Relaxed structures: amorphous Si75Al19B6 oxynitride with 65% N

A learned potential made each cell by melting and quenching, and DFT then relaxed it at 0 K.

A cell of the glass, with its volume free (Al8B2N38O20Si31), relaxed in r2SCAN+rVV10:
99
Lattice="10.2524 0 0 0 10.2524 0 0 0 10.2524" pbc="T T T"
Al 8.496 3.641 0.064
B 3.107 5.307 0.258
Si 8.906 8.445 0.375
N 5.254 3.015 0.614
O 3.089 7.694 0.71
Si 1.81 8.712 0.669
N 7.547 9.468 0.875
Si 7.914 0.866 1.033
O 9.573 0.835 1.078
N 0.234 8.124 1.069
N 1.439 2.989 1.167
O 8.335 7.011 1.15
Al 5.893 8.767 1.154
N 9.013 3.24 1.749
N 3.042 5.187 1.671
O 2.319 9.944 1.726
Si 0.069 2.105 1.782
Si 7.017 5.868 1.839
Al 3.82 6.806 2.053
N 5.806 7.129 2.12
Si 5.762 2.934 2.228
N 6.883 1.517 2.287
Al 9.812 6.835 2.252
Si 1.92 4.177 2.416
N 5.042 9.65 2.671
N 6.135 4.466 2.842
N 0.459 5.095 2.935
O 8.31 5.577 2.868
Si 3.271 9.593 3.001
Si 9.16 4.164 3.128
O 4.718 2.118 3.195
O 0.499 1.693 3.252
N 3.164 7.965 3.339
Si 5.718 0.817 3.38
N 2.498 3.533 3.893
Al 5.9 8.161 3.874
N 10.015 7.398 3.972
Al 1.873 1.923 4.26
B 6.017 4.631 4.334
N 2.86 0.288 4.47
Si 0.648 6.038 4.456
N 7.455 8.996 4.527
N 8.884 3.371 4.6
O 10.039 9.838 4.702
N 2.336 6.026 4.826
Si 3.262 7.424 4.911
Si 9.103 8.518 4.861
N 5.621 0.573 5.127
Si 3.083 4.532 5.125
N 4.789 4.663 5.16
N 7.041 5.191 5.314
N 4.954 7.334 5.279
Al 1.283 9.949 5.498
Si 9.436 2.122 5.65
N 10.034 5.418 5.754
Si 7.072 10.153 5.805
Si 4.04 0.512 5.86
N 0.945 1.861 5.926
O 2.276 8.346 5.887
Si 8.552 4.548 6.002
Si 5.66 5.931 6.048
N 8.339 0.925 6.313
O 3.491 1.963 6.413
N 8.941 7.975 6.549
N 2.463 4.317 6.796
Si 2.119 2.632 7.047
O 8.944 3.143 6.981
Si 9.758 6.524 7.02
O 0.938 9.618 7.183
N 3.904 9.686 7.195
N 6.713 9.476 7.411
N 8.526 5.474 7.634
N 1.001 6.884 7.739
Si 2.085 8.395 7.671
N 5.823 6.142 7.778
Si 2.114 5.604 7.919
Si 8.127 8.624 7.909
Al 8.596 1.714 8.05
O 3.297 6.99 7.954
Si 5.212 9.657 8.225
O 5.675 3.37 8.53
Si 7.341 5.965 8.635
O 10.144 1.259 8.654
O 2.003 2.484 8.662
Si 0.407 10.016 8.702
Si 4.691 6.88 8.821
O 7.577 7.509 9.057
N 9.262 9.136 9.064
O 5.235 0.658 9.297
N 1.816 9.241 9.295
O 9.97 3.778 9.444
O 5.115 8.395 9.406
N 2.138 4.956 9.515
Si 5.9 2.082 9.566
N 7.626 1.928 9.754
Si 1.275 3.48 9.771
Si 5.502 4.372 9.873
N 4.466 5.695 9.997
N 7.107 5.049 10.236

A cell of the glass, with its volume free (Al8B3N39O22Si32), relaxed in r2SCAN+rVV10:
104
Lattice="10.3896 0 0 0 10.3896 0 0 0 10.3896" pbc="T T T"
Si 7.936 1.881 0.332
O 9.513 2.175 0.343
O 1.811 7.091 0.475
Si 0.276 6.237 0.58
Si 0.57 1.473 0.703
N 5.471 9.443 0.733
N 0.279 9.937 0.747
Al 1.88 8.874 0.811
N 1.807 2.594 1.002
N 2.946 4.774 1.038
Si 7.201 9.325 0.95
N 9.055 6.473 1.092
Si 5.693 3.789 1.402
O 4.218 7.148 1.403
N 7.023 2.748 1.46
N 7.928 0.466 1.563
Si 2.868 6.268 1.864
Si 2.862 3.38 2.025
Si 5.286 8.222 1.99
N 4.451 2.777 2.082
N 7.011 8.037 2.171
O 0.967 6.028 2.328
Al 9.607 10.2 2.376
O 5.938 5.027 2.48
O 3.275 0.424 2.645
O 0.225 1.34 2.553
Si 8.384 6.971 2.56
N 2.011 8.349 2.619
Si 7.324 1.71 2.809
N 9.696 8.261 3.126
Si 4.383 1.507 3.161
Si 0.78 7.362 3.316
Si 3.026 9.38 3.431
N 3.475 5.725 3.515
N 4.566 8.707 3.525
N 2.342 3.252 3.61
N 5.958 1.132 3.679
O 8.142 2.762 3.749
Al 0.669 2.582 3.81
Si 5.134 5.429 3.827
N 8.345 5.859 3.828
O 8.768 0.008 3.994
Si 8.441 4.271 4.433
Si 3.141 4.375 4.627
O 5.845 6.744 4.615
Si 9.179 8.988 4.64
O 0.834 6.872 4.839
O 2.247 9.776 4.804
N 10.086 3.883 4.908
O 3.927 1.265 5.01
N 4.853 4.149 4.967
Si 5.033 8.166 5.077
Si 5.666 0.787 5.34
O 1.162 1.737 5.386
O 8.188 8.042 5.382
Si 2.435 0.76 5.661
Al 0.624 5.355 5.661
Al 7.381 6.478 5.654
N 7.429 4.537 5.795
N 5.789 9.537 5.785
N 2.228 4.542 6.006
O 3.794 7.705 6.003
O 10.214 9.357 5.953
Si 6.009 3.689 6.216
Al 10.157 2.618 6.317
O 9.001 1.421 6.392
N 6.074 1.915 6.517
B 6.632 9.024 6.89
N 6.575 7.549 7.116
Si 1.046 9.227 7.061
N 2.24 0.139 7.207
Al 9.036 0.026 7.295
Si 2.292 4.874 7.636
Si 3.501 7.529 7.617
N 0.57 5.647 7.661
N 1.76 7.839 7.652
N 7.314 10.042 7.683
N 5.686 4.194 7.796
O 10.306 3.241 7.891
Si 6.455 1.114 8.063
N 3.554 5.929 8.149
B 0.717 6.982 8.258
B 5.955 7.523 8.433
N 0.1 9.849 8.403
N 4.672 8.336 8.566
Si 9.915 4.55 8.717
N 2.854 3.709 8.812
Si 1.807 0.292 8.874
O 5.092 0.622 8.868
Si 4.427 4.595 8.89
Si 6.893 3.97 9.024
N 8.301 4.959 9.029
N 7.302 2.196 9.138
N 10.222 7.346 9.35
O 1.089 1.552 9.453
O 6.448 6.928 9.528
Si 4.539 9.656 9.646
Al 8.181 6.784 9.831
Si 9.84 9.031 9.812
N 2.836 9.843 9.952
N 0.494 4.748 10.135
N 8.232 8.833 10.124
N 5.56 4.297 10.186
Si 1.965 3.904 10.274

A cell of the glass, with its volume free (Al8B2N38O20Si31), relaxed in r2SCAN+rVV10:
99
Lattice="10.4741 0 0 0 10.4741 0 0 0 10.4741" pbc="T T T"
O 9.478 10.186 0.266
O 4.819 7.902 0.359
B 7.323 7.966 0.35
O 3.207 3.814 0.506
N 4.859 0.372 0.663
N 8.008 6.764 0.661
N 10.098 2.451 0.918
Si 4.567 4.499 1.072
N 7.266 9.109 1.217
N 2.298 7.403 1.271
Si 5.657 9.614 1.607
Si 3.966 7.406 1.693
Si 8.846 9.623 1.795
N 5.294 3.117 1.93
Al 9.754 4.008 1.919
O 7.975 4.088 1.953
O 4.199 5.81 2.027
Si 9.026 6.729 1.99
Si 4.785 1.463 2.052
N 10.396 5.761 2.067
N 1.045 0.489 2.253
N 9.743 8.269 2.263
Si 10.269 1.562 2.409
Al 0.939 7.355 2.462
N 8.797 0.596 2.69
N 4.702 8.607 2.668
N 5.946 0.419 2.817
Si 6.705 3.61 2.801
N 3.583 1.329 3.303
N 10.326 2.984 3.356
Si 2.032 0.64 3.517
N 5.984 4.993 3.628
O 8.378 6.337 3.568
Si 7.402 0.784 3.666
N 7.141 2.448 4.061
Al 5.321 9.551 4.145
N 2.75 4.437 4.258
Si 0.986 3.58 4.385
N 1.351 7.383 4.403
Si 4.477 4.826 4.49
Si 7.087 5.899 4.519
Al 9.943 6.535 4.578
Al 3.513 2.575 4.678
N 7.131 9.96 4.722
N 1.558 10.021 4.825
N 1.771 2.093 4.985
N 0.41 5.031 5.046
N 6.429 7.334 5.074
Si 1.955 5.817 5.178
O 4.037 6.292 5.191
B 1.339 8.662 5.224
Si 6.674 3.192 5.53
N 4.926 3.44 5.479
Si 7.567 8.568 5.512
O 4.421 8.967 5.547
N 9.109 7.886 5.59
N 7.56 4.76 5.689
Si 1.296 0.795 5.994
Si 4.968 7.513 5.955
O 0.944 8.564 6.59
O 10.381 1.363 6.651
N 2.009 5.825 6.93
N 7.446 2.661 6.989
O 6.974 8.75 7.013
Si 9.91 8.114 7.055
O 2.347 0.475 7.171
Si 8.184 4.269 7.188
N 9.863 4.14 7.554
N 4.787 6.986 7.579
O 9.947 6.652 7.755
Si 10.3 2.513 7.851
Si 0.536 5.444 7.896
Si 3.399 6.022 7.901
N 9.237 9.145 8.3
O 3.82 4.474 8.371
O 7.239 4.938 8.395
Si 7.393 1.764 8.487
Si 7.48 9.19 8.452
Si 2.185 1.143 8.636
N 1.403 2.671 8.56
N 6.725 0.221 8.83
O 4.445 9.447 8.824
N 9.073 1.841 8.904
Al 5.534 4.087 8.912
O 3.742 1.411 9.047
O 3.164 7.055 9.238
Si 4.868 7.92 9.152
O 6.131 2.51 9.253
Si 5.011 0.406 9.439
N 6.751 7.897 9.411
N 0.927 0.347 9.509
Al 2.329 3.928 9.516
N 1.248 5.428 9.48
Si 10.43 9.433 9.519
Al 7.051 5.978 9.835
O 0.685 8.048 9.779
Si 10.08 1.346 10.196
Si 1.772 6.912 10.204
N 5.564 5.132 10.355

A cell of the glass, with its volume free (Al7B3N38O20Si31), relaxed in r2SCAN+rVV10:
99
Lattice="10.2659 0 0 0 10.2659 0 0 0 10.2659" pbc="T T T"
N 1.189 9.117 0.209
N 0.334 4.228 0.305
O 4.728 8.666 0.399
Si 8.63 0.252 0.462
N 7.931 4.828 0.49
Si 6.325 4.215 0.579
O 2.23 1.985 0.735
Si 5.799 0.953 0.975
N 5.928 2.657 1.21
O 7.739 7.495 1.222
Si 2.655 6.683 1.447
N 7.198 10.184 1.356
N 9.895 0.511 1.616
B 4.622 8.289 1.716
Si 0.975 9.635 1.842
O 6.112 5.138 1.98
Al 0.47 4.621 2.104
Al 7.815 5.791 2.154
N 3.369 7.909 2.314
Si 7.194 8.738 2.302
Si 2.163 2.129 2.385
N 4.851 1.026 2.511
N 1.975 5.567 2.503
N 2.204 0.342 2.64
B 5.396 2.422 2.59
O 3.276 3.317 2.681
O 9.562 5.997 2.678
N 5.682 8.208 2.679
O 0.675 8.279 2.653
N 0.695 2.871 2.765
Si 9.685 1.753 2.85
O 8.295 2.555 2.928
Si 3.098 4.77 3.511
Si 9.874 7.44 3.504
N 8.464 8.509 3.499
Si 3.667 0.391 3.643
Si 5.877 4.847 3.639
N 5.754 3.149 3.8
N 4.465 5.698 3.814
Al 4.37 7.556 3.888
N 7.276 5.688 4.16
N 9.674 0.851 4.34
Al 7.255 2.274 4.35
N 7.023 0.38 4.643
Si 8.533 9.839 4.587
N 3.009 1.622 4.732
N 4.409 9.404 4.836
O 0.352 7.195 4.931
N 2.626 4.415 5.115
Si 2.017 2.898 5.439
O 0.396 3.081 5.41
O 3.257 7.055 5.643
Si 5.759 0.007 5.684
Si 9.622 1.901 5.703
Si 7.388 6.133 5.813
O 9.266 9.195 5.925
N 8.145 2.631 5.985
O 6.631 7.601 6.176
Si 3.057 0.97 6.345
Si 2.844 5.589 6.335
N 2.129 9.781 6.333
Al 3.5 8.594 6.414
O 8.892 6.268 6.475
Si 0.138 6.812 6.535
Si 0.5 9.569 6.628
N 4.738 0.953 6.73
N 6.723 4.965 6.867
N 2.117 2.215 7.024
O 1.319 5.781 6.965
N 10.121 0.897 7.117
Si 7.699 3.594 7.304
N 6.858 10.063 7.382
N 3.931 5.185 7.58
N 0.453 8.17 7.645
Si 6.304 8.347 7.609
B 0.953 1.756 7.763
Si 5.476 4.476 7.934
N 4.652 8.504 7.872
Al 8.555 0.227 8.147
Si 5.784 1.236 8.097
N 6.295 2.859 8.058
O 8.927 4.08 8.307
O 6.964 7.512 8.835
O 2.986 10.185 8.922
N 0.793 1.866 9.118
Si 3.599 5.241 9.334
Si 4.351 9.437 9.297
O 2.788 3.831 9.438
Si 0.253 8.16 9.376
O 8.269 1.295 9.529
N 5.339 0.589 9.601
N 5.289 4.845 9.621
N 9.586 6.663 9.632
N 8.953 9.151 9.579
Si 9.275 4.879 9.734
Al 1.771 0.54 9.92
Si 8.178 7.595 9.88
Si 1.465 3.151 9.976
N 2.835 6.487 10.109

A cell of the glass, with its volume free (Al8B2N38O20Si31), relaxed in r2SCAN+rVV10:
99
Lattice="10.352 0 0 0 10.352 0 0 0 10.352" pbc="T T T"
Al 0.578 5.972 0.003
O 2.235 6.991 0.044
N 9.582 7.122 0.015
O 9.22 2.949 0.175
Si 2.323 1.372 0.287
Si 7.525 9.656 0.448
O 1.485 10.301 0.419
N 7.067 5.465 0.461
N 3.97 1.27 0.73
N 1.579 2.872 0.772
O 8.066 0.779 0.885
B 3.802 4.727 1.03
Al 8.261 6.658 1.209
Si 0.023 3.289 1.296
N 4.928 4.093 1.649
N 0.006 5.008 1.552
Si 2.914 7.208 1.616
N 4.479 7.903 1.569
Al 5.157 2.305 1.699
N 7.586 8.486 1.752
Si 6.462 4.778 1.886
N 2.891 5.501 1.894
Si 1.255 9.787 1.951
O 10.018 9.639 2.256
O 7.552 3.606 2.429
N 1.905 8.294 2.505
O 1.836 0.762 2.699
N 10.043 2.477 2.79
Al 5.91 7.769 2.776
N 6.759 6.089 2.923
Si 8.872 8.751 2.901
O 9.296 7.041 3.001
Si 10.344 5.687 3.078
O 5.886 1.764 3.176
Si 8.68 3.15 3.546
Si 2.6 4.967 3.508
Si 1.155 1.939 3.614
N 2.079 3.383 3.968
O 9.238 4.76 3.984
N 1.341 6.137 3.953
O 4.049 5.328 4.105
Si 1.771 7.844 4.22
Al 7.917 5.969 4.25
O 8.439 9.157 4.359
N 5.867 8.249 4.539
Si 6.377 2.153 4.679
N 8.045 2.482 4.947
O 3.232 7.78 4.875
N 1.18 1.359 5.17
N 0.714 8.725 5.214
N 5.311 3.384 5.433
Al 7.369 8.439 5.527
Si 4.38 4.816 5.607
Si 4.68 7.724 5.586
Si 2.077 2.989 5.727
N 5.617 1.078 5.779
N 8.125 6.698 5.868
B 4.666 2.189 5.957
Si 0.827 10.318 6.117
O 2.928 4.456 6.235
O 5.009 6.203 6.218
Al 10.103 7.437 6.191
N 3.348 2.049 6.406
O 0.577 6.031 6.646
Al 8.999 2.406 6.748
O 0.729 3.299 6.675
N 9.726 0.625 6.926
N 4.636 8.818 6.927
O 7.2 9.633 6.935
Si 5.593 10.247 6.966
N 8.924 4.316 7.213
Si 7.796 5.553 7.267
N 2.164 10.026 7.336
Si 0.22 4.693 7.418
N 9.61 8.364 7.598
Si 3.071 1.12 7.756
Si 8.801 9.853 7.77
O 2.766 7.118 7.932
Si 3.169 8.729 7.867
N 6.341 4.595 8.137
N 4.799 0.844 8.25
N 7.848 2.027 8.34
N 7.587 6.737 8.485
Si 6.477 2.997 8.622
N 2.338 1.998 8.993
N 0.915 4.727 9.001
Si 8.879 7.777 9.007
Si 3.343 6.279 9.235
Si 6.372 5.894 9.346
N 8.379 9.398 9.387
N 4.951 6.865 9.481
O 3.561 9.071 9.452
Si 2.068 3.609 9.577
Si 5.136 0.834 9.929
N 3.447 4.656 9.878
Si 8.029 1.955 10.107
N 6.243 2.266 10.232
Si 4.799 8.396 10.315
N 5.892 9.706 10.343

A cell of the glass, with its volume free (Al8B3N37O21Si30), relaxed in r2SCAN+rVV10:
99
Lattice="10.4043 0 0 0 10.4043 0 0 0 10.4043" pbc="T T T"
B 2.781 0.443 0.007
Si 1.409 3.828 0.183
Si 8.362 9.94 0.206
N 3.928 8.572 0.585
N 9.465 5.795 0.805
Si 2.169 8.458 0.789
N 6.614 10.027 0.806
O 0.575 2.473 0.893
Si 0.679 6.41 0.909
Al 9 2.307 1.022
Si 5.662 6.568 1.091
N 9.449 0.489 1.151
O 5.432 3.441 1.218
Si 3.98 4.173 1.185
O 4.276 5.761 1.192
N 2.016 10.2 1.157
O 7.002 5.678 1.296
N 1.527 5.026 1.46
Si 0.656 0.865 1.599
Si 5.294 9.262 1.711
Si 8.358 6.269 1.957
N 1.223 7.66 1.993
O 5.783 7.77 2.196
O 8.651 7.891 2.292
N 7.977 2.86 2.369
Si 6.441 3.494 2.503
O 3.409 3.946 2.805
N 4.654 10.296 2.899
Al 2.774 10.383 3.012
Si 2.006 4.866 3.084
N 1.307 1.169 3.152
O 5.469 2.403 3.564
N 6.038 4.801 3.562
N 8.523 5.866 3.602
Si 1.48 7.711 3.67
O 0.99 3.885 3.874
Si 8.913 7.5 3.897
Si 5.61 0.793 4.001
Al 8.284 2.134 4.009
N 2.439 6.28 3.953
O 2.367 9.015 3.976
N 7.306 0.573 4.197
Al 4.613 3.904 4.234
Si 1.117 2.327 4.395
Si 7.383 5.043 4.604
N 0.026 7.72 4.557
O 7.738 8.317 4.786
N 7.78 3.501 5.105
N 9.904 2.073 5.156
N 2.614 2.329 5.263
Si 7.989 9.912 5.298
O 4.833 0.762 5.429
Si 3.381 6.407 5.404
N 3.934 4.792 5.664
N 4.574 7.652 5.832
N 9.565 9.978 5.881
N 7.316 6.024 6.007
B 10.173 0.873 6.141
Al 6.419 7.618 6.101
Si 8.927 3.194 6.245
Si 3.539 1.208 6.298
O 2.176 7.448 6.29
Al 0.201 8.327 6.288
Si 2.963 3.618 6.466
O 6.87 9.755 6.511
Si 3.418 8.46 6.846
O 9.439 4.62 6.919
N 2.902 10.116 6.916
O 1.781 4.543 6.968
N 0.612 1.304 7.14
Si 8.383 6.18 7.324
O 8.22 2.273 7.353
N 3.705 2.453 7.477
N 10 6.971 7.618
Al 0.498 5.227 7.773
Si 1.517 0.195 7.884
N 7.266 7.731 7.893
O 0.702 9.122 7.977
Si 7.05 9.465 8.118
O 3.567 7.866 8.37
N 5.5 9.606 8.796
Si 7.688 2.005 8.856
N 7.933 5.67 8.921
N 8.026 0.227 9.022
B 6.994 6.786 9.027
Si 10.384 8.026 9.015
N 6.042 1.992 9.206
Al 4.22 2.445 9.228
O 1.875 0.619 9.39
N 0.363 4.561 9.445
Si 4.689 8.26 9.458
Si 5.654 0.503 9.946
N 8.505 3.09 9.909
Si 9.041 4.711 9.874
N 5.864 7.061 9.867
N 1.252 7.468 10.005
O 9.176 8.58 9.991
N 3.078 3.556 10.297
N 4.065 0.926 10.366
